Relaxed structures from a DFT study of the reaction Cl* + H* → HCl(g) (recombinative desorption) at neighbouring atoms of two dimers in one row (Si-Cl and Si-H) on otherwise H-covered Si(001)-2×1, with one Ga atom as the first atom's partner in its dimer

They can include metastable forms and reference structures, such as a clean host or a free molecule. Learned potentials proposed many of the starting structures, and made any amorphous part.

A slab (ClGaH46Si111), relaxed in r2SCAN+rVV10 with the first 64 atoms held:
159
Lattice="15.3748 0 0 0 15.3748 0 0 0 25" pbc="T T F"
H 1.922 0.789 6
H 5.766 0.789 6
H 9.609 0.789 6
H 13.453 0.789 6
H 1.922 3.055 6
H 5.766 3.055 6
H 9.609 3.055 6
H 13.453 3.055 6
H 1.922 4.633 6
H 5.766 4.633 6
H 9.609 4.633 6
H 13.453 4.633 6
H 1.922 6.899 6
H 5.766 6.899 6
H 9.609 6.899 6
H 13.453 6.899 6
H 1.922 8.476 6
H 5.766 8.476 6
H 9.609 8.476 6
H 13.453 8.476 6
H 1.922 10.742 6
H 5.766 10.742 6
H 9.609 10.742 6
H 13.453 10.742 6
H 1.922 12.32 6
H 5.766 12.32 6
H 9.609 12.32 6
H 13.453 12.32 6
H 1.922 14.586 6
H 5.766 14.586 6
H 9.609 14.586 6
H 13.453 14.586 6
Si 1.922 1.922 6.968
Si 5.766 1.922 6.968
Si 9.609 1.922 6.968
Si 13.453 1.922 6.968
Si 1.922 5.766 6.968
Si 5.766 5.766 6.968
Si 9.609 5.766 6.968
Si 13.453 5.766 6.968
Si 1.922 9.609 6.968
Si 5.766 9.609 6.968
Si 9.609 9.609 6.968
Si 13.453 9.609 6.968
Si 1.922 13.453 6.968
Si 5.766 13.453 6.968
Si 9.609 13.453 6.968
Si 13.453 13.453 6.968
Si 0 1.922 8.327
Si 3.844 1.922 8.327
Si 7.687 1.922 8.327
Si 11.531 1.922 8.327
Si 0 5.766 8.327
Si 3.844 5.766 8.327
Si 7.687 5.766 8.327
Si 11.531 5.766 8.327
Si 0 9.609 8.327
Si 3.844 9.609 8.327
Si 7.687 9.609 8.327
Si 11.531 9.609 8.327
Si 0 13.453 8.327
Si 3.844 13.453 8.327
Si 7.687 13.453 8.327
Si 11.531 13.453 8.327
Si 3.874 0 9.683
Si 7.65 0 9.681
Si 11.564 0 9.683
Si 15.341 0 9.683
Si 3.873 3.841 9.678
Si 7.657 3.846 9.687
Si 11.561 3.846 9.688
Si 15.347 3.84 9.678
Si 3.877 7.687 9.682
Si 7.662 7.687 9.693
Si 11.565 7.687 9.688
Si 15.339 7.687 9.687
Si 3.873 11.534 9.679
Si 7.657 11.529 9.687
Si 11.561 11.529 9.688
Si 15.347 11.535 9.677
Si 1.92 0 10.958
Si 9.605 0 10.951
Si 1.922 3.842 10.956
Si 9.608 3.854 10.974
Si 1.923 7.687 10.957
Si 9.619 7.687 10.979
Si 1.922 11.533 10.956
Si 9.608 11.521 10.973
Si 5.762 0 11.123
Si 13.453 0 11.125
Si 5.758 3.836 11.115
Si 13.462 3.834 11.113
Si 5.764 7.687 11.125
Si 13.45 7.687 11.134
Si 5.758 11.538 11.115
Si 13.462 11.541 11.113
Si 1.92 1.922 12.274
Si 9.604 1.919 12.272
Si 1.925 5.764 12.271
Si 9.621 5.776 12.317
Si 1.925 9.61 12.271
Si 9.621 9.599 12.317
Si 1.92 13.453 12.274
Si 9.604 13.456 12.271
Si 5.76 1.921 12.523
Si 13.453 1.92 12.527
Si 13.471 5.744 12.513
Si 5.748 5.752 12.511
Si 5.748 9.622 12.511
Si 13.471 9.631 12.513
Si 5.76 13.454 12.523
Si 13.453 13.455 12.526
Si 0.108 1.921 13.768
Si 3.732 1.921 13.767
Si 7.789 1.92 13.763
Si 11.417 1.903 13.762
Si 11.484 5.681 13.794
Si 0.116 5.761 13.762
Si 3.732 5.763 13.767
Si 7.755 5.755 13.769
Si 0.116 9.613 13.762
Si 3.732 9.611 13.767
Si 7.755 9.62 13.769
Si 11.484 9.694 13.794
Si 0.108 13.453 13.768
Si 3.732 13.453 13.767
Si 7.79 13.454 13.763
Si 11.417 13.472 13.761
Ga 10.678 7.687 14.739
Si 0.717 0 14.987
Si 3.125 0 14.987
Si 8.397 0 14.986
Si 10.805 0 14.986
Si 0.72 3.842 14.987
Si 3.127 3.842 14.989
Si 8.391 3.839 14.991
Si 10.799 3.796 14.995
Si 0.718 7.687 14.978
Si 3.128 7.687 14.985
Si 8.251 7.687 15.001
Si 0.72 11.532 14.987
Si 3.128 11.532 14.988
Si 8.391 11.536 14.99
Si 10.799 11.579 14.994
H 0.182 0 16.381
H 3.661 0.001 16.38
H 7.86 -0.001 16.379
H 11.345 0 16.378
H 0.18 3.846 16.379
H 3.665 3.843 16.381
H 7.857 3.829 16.384
H 11.329 3.788 16.39
H 0.181 7.687 16.372
H 3.658 7.688 16.38
H 0.181 11.528 16.38
H 3.666 11.532 16.381
H 7.858 11.546 16.384
H 11.33 11.588 16.389
Cl 7.415 7.687 16.908

A slab (GaH45Si111), relaxed in r2SCAN+rVV10 with the first 64 atoms held:
157
Lattice="15.3748 0 0 0 15.3748 0 0 0 25" pbc="T T F"
H 1.922 0.789 6
H 5.766 0.789 6
H 9.609 0.789 6
H 13.453 0.789 6
H 1.922 3.055 6
H 5.766 3.055 6
H 9.609 3.055 6
H 13.453 3.055 6
H 1.922 4.633 6
H 5.766 4.633 6
H 9.609 4.633 6
H 13.453 4.633 6
H 1.922 6.899 6
H 5.766 6.899 6
H 9.609 6.899 6
H 13.453 6.899 6
H 1.922 8.476 6
H 5.766 8.476 6
H 9.609 8.476 6
H 13.453 8.476 6
H 1.922 10.742 6
H 5.766 10.742 6
H 9.609 10.742 6
H 13.453 10.742 6
H 1.922 12.32 6
H 5.766 12.32 6
H 9.609 12.32 6
H 13.453 12.32 6
H 1.922 14.586 6
H 5.766 14.586 6
H 9.609 14.586 6
H 13.453 14.586 6
Si 1.922 1.922 6.968
Si 5.766 1.922 6.968
Si 9.609 1.922 6.968
Si 13.453 1.922 6.968
Si 1.922 5.766 6.968
Si 5.766 5.766 6.968
Si 9.609 5.766 6.968
Si 13.453 5.766 6.968
Si 1.922 9.609 6.968
Si 5.766 9.609 6.968
Si 9.609 9.609 6.968
Si 13.453 9.609 6.968
Si 1.922 13.453 6.968
Si 5.766 13.453 6.968
Si 9.609 13.453 6.968
Si 13.453 13.453 6.968
Si 0 1.922 8.327
Si 3.844 1.922 8.327
Si 7.687 1.922 8.327
Si 11.531 1.922 8.327
Si 0 5.766 8.327
Si 3.844 5.766 8.327
Si 7.687 5.766 8.327
Si 11.531 5.766 8.327
Si 0 9.609 8.327
Si 3.844 9.609 8.327
Si 7.687 9.609 8.327
Si 11.531 9.609 8.327
Si 0 13.453 8.327
Si 3.844 13.453 8.327
Si 7.687 13.453 8.327
Si 11.531 13.453 8.327
Si 3.871 0.001 9.677
Si 7.651 0.001 9.676
Si 11.575 0.001 9.676
Si 15.346 0.001 9.68
Si 3.878 3.842 9.684
Si 7.654 3.844 9.684
Si 11.564 3.843 9.684
Si 15.344 3.842 9.681
Si 3.87 7.684 9.681
Si 7.654 7.692 9.701
Si 11.539 7.7 9.712
Si 15.332 7.686 9.686
Si 3.879 11.527 9.681
Si 7.661 11.528 9.684
Si 11.577 11.528 9.679
Si 15.351 11.532 9.678
Si 9.613 0.033 10.932
Si 1.923 -0.001 10.958
Si 1.923 3.842 10.956
Si 9.608 3.867 10.956
Si 1.916 7.68 10.955
Si 9.584 7.719 11.03
Si 1.927 11.527 10.957
Si 9.623 11.534 10.951
Si 5.758 0.003 11.109
Si 13.462 0.004 11.119
Si 5.766 3.84 11.126
Si 13.457 3.842 11.12
Si 5.752 7.665 11.124
Si 13.444 7.679 11.133
Si 5.77 11.513 11.119
Si 13.468 11.528 11.117
Si 9.646 13.476 12.223
Si 1.922 1.921 12.273
Si 9.608 1.936 12.266
Si 1.922 5.761 12.275
Si 9.598 5.765 12.315
Si 1.924 9.603 12.269
Si 1.928 13.45 12.27
Si 9.632 9.687 12.385
Si 5.764 1.912 12.521
Si 13.455 1.921 12.524
Si 5.779 5.748 12.539
Si 13.445 5.751 12.531
Si 5.749 9.588 12.52
Si 13.474 9.61 12.519
Si 5.741 13.448 12.488
Si 13.477 13.454 12.51
Si 7.785 13.444 13.679
Si 11.446 13.477 13.735
Si 0.11 1.92 13.767
Si 3.735 1.92 13.765
Si 7.795 1.892 13.758
Si 11.42 1.914 13.758
Si 11.443 5.711 13.801
Si 0.106 5.759 13.763
Si 3.739 5.759 13.763
Si 7.789 5.792 13.813
Si 0.12 9.603 13.765
Si 3.729 9.595 13.766
Si 11.513 9.622 13.836
Si 0.12 13.45 13.766
Si 3.736 13.449 13.767
Si 7.688 9.37 13.887
Si 8.529 11.404 14.52
Ga 10.472 7.673 14.754
Si 10.868 11.559 14.946
Si 0.72 3.841 14.986
Si 3.128 3.841 14.986
Si 8.38 3.822 14.982
Si 10.79 3.804 14.991
Si 0.717 7.678 14.984
Si 3.126 7.674 14.989
Si 0.726 11.526 14.983
Si 3.135 11.523 14.982
Si 8.424 15.328 14.964
Si 0.722 15.373 14.985
Si 3.131 15.373 14.984
Si 10.827 15.368 14.97
Si 8.114 7.585 15.341
H 7.869 15.291 16.349
H 0.184 3.838 16.379
H 3.664 3.838 16.379
H 7.861 3.79 16.382
H 11.324 3.784 16.385
H 0.179 7.684 16.377
H 3.661 7.682 16.382
H 0.193 11.527 16.377
H 3.669 11.527 16.376
H 11.178 11.634 16.403
H 0.188 15.368 16.379
H 3.667 15.371 16.377
H 11.355 15.354 16.366

A slab (GaH45Si111), relaxed in r2SCAN+rVV10 with the first 64 atoms held:
157
Lattice="15.3748 0 0 0 15.3748 0 0 0 25" pbc="T T F"
H 1.922 0.789 6
H 5.766 0.789 6
H 9.609 0.789 6
H 13.453 0.789 6
H 1.922 3.055 6
H 5.766 3.055 6
H 9.609 3.055 6
H 13.453 3.055 6
H 1.922 4.633 6
H 5.766 4.633 6
H 9.609 4.633 6
H 13.453 4.633 6
H 1.922 6.899 6
H 5.766 6.899 6
H 9.609 6.899 6
H 13.453 6.899 6
H 1.922 8.476 6
H 5.766 8.476 6
H 9.609 8.476 6
H 13.453 8.476 6
H 1.922 10.742 6
H 5.766 10.742 6
H 9.609 10.742 6
H 13.453 10.742 6
H 1.922 12.32 6
H 5.766 12.32 6
H 9.609 12.32 6
H 13.453 12.32 6
H 1.922 14.586 6
H 5.766 14.586 6
H 9.609 14.586 6
H 13.453 14.586 6
Si 1.922 1.922 6.968
Si 5.766 1.922 6.968
Si 9.609 1.922 6.968
Si 13.453 1.922 6.968
Si 1.922 5.766 6.968
Si 5.766 5.766 6.968
Si 9.609 5.766 6.968
Si 13.453 5.766 6.968
Si 1.922 9.609 6.968
Si 5.766 9.609 6.968
Si 9.609 9.609 6.968
Si 13.453 9.609 6.968
Si 1.922 13.453 6.968
Si 5.766 13.453 6.968
Si 9.609 13.453 6.968
Si 13.453 13.453 6.968
Si 0 1.922 8.327
Si 3.844 1.922 8.327
Si 7.687 1.922 8.327
Si 11.531 1.922 8.327
Si 0 5.766 8.327
Si 3.844 5.766 8.327
Si 7.687 5.766 8.327
Si 11.531 5.766 8.327
Si 0 9.609 8.327
Si 3.844 9.609 8.327
Si 7.687 9.609 8.327
Si 11.531 9.609 8.327
Si 0 13.453 8.327
Si 3.844 13.453 8.327
Si 7.687 13.453 8.327
Si 11.531 13.453 8.327
Si 3.874 0 9.681
Si 7.651 0 9.68
Si 11.567 0 9.681
Si 15.343 0.001 9.682
Si 3.874 3.842 9.679
Si 7.656 3.845 9.684
Si 11.564 3.845 9.685
Si 15.348 3.84 9.677
Si 3.877 7.687 9.683
Si 7.664 7.688 9.697
Si 11.559 7.689 9.693
Si 15.337 7.687 9.687
Si 3.874 11.533 9.68
Si 7.658 11.529 9.688
Si 11.559 11.528 9.69
Si 15.346 11.535 9.677
Si 9.608 0.003 10.945
Si 1.921 0 10.957
Si 1.923 3.842 10.956
Si 9.609 3.85 10.963
Si 1.921 7.687 10.956
Si 9.614 7.691 10.995
Si 1.922 11.533 10.956
Si 9.605 11.519 10.98
Si 5.761 0.002 11.12
Si 13.456 0.001 11.122
Si 5.76 3.837 11.115
Si 13.463 3.834 11.112
Si 5.764 7.686 11.125
Si 13.448 7.687 11.134
Si 5.76 11.536 11.116
Si 13.462 11.541 11.113
Si 1.92 1.922 12.273
Si 9.606 1.919 12.265
Si 1.924 5.764 12.27
Si 9.621 5.765 12.312
Si 1.922 9.61 12.269
Si 9.622 9.608 12.345
Si 1.92 13.453 12.273
Si 9.61 13.459 12.266
Si 5.76 1.92 12.521
Si 13.454 1.92 12.524
Si 13.469 5.744 12.513
Si 5.753 5.753 12.514
Si 5.745 9.619 12.514
Si 13.472 9.629 12.514
Si 5.755 13.456 12.517
Si 13.456 13.458 12.523
Si 7.784 13.466 13.75
Si 0.108 1.921 13.767
Si 3.733 1.921 13.766
Si 7.792 1.918 13.756
Si 11.418 1.904 13.757
Si 11.479 5.675 13.789
Si 0.114 5.761 13.762
Si 3.732 5.762 13.764
Si 7.76 5.756 13.773
Si 0.115 9.613 13.763
Si 3.727 9.611 13.765
Si 7.733 9.6 13.803
Si 11.496 9.7 13.808
Si 0.109 13.454 13.767
Si 3.732 13.454 13.766
Si 11.423 13.478 13.756
Ga 10.673 7.687 14.72
Si 8.412 11.543 14.92
Si 0.718 0 14.987
Si 3.126 0.001 14.986
Si 8.4 0.003 14.982
Si 10.807 0.003 14.982
Si 0.72 3.842 14.986
Si 3.127 3.842 14.986
Si 8.39 3.833 14.984
Si 10.797 3.793 14.994
Si 0.716 7.686 14.978
Si 3.126 7.686 14.982
Si 8.273 7.674 15.007
Si 0.719 11.533 14.986
Si 3.126 11.533 14.987
Si 10.809 11.59 14.993
H 0.182 0 16.381
H 3.662 0.001 16.38
H 7.859 0.001 16.373
H 11.346 0.002 16.375
H 0.182 3.845 16.379
H 3.665 3.843 16.379
H 7.857 3.816 16.379
H 11.328 3.783 16.389
H 0.182 7.686 16.373
H 3.657 7.688 16.377
H 0.181 11.529 16.379
H 3.663 11.532 16.38
H 11.323 11.61 16.393
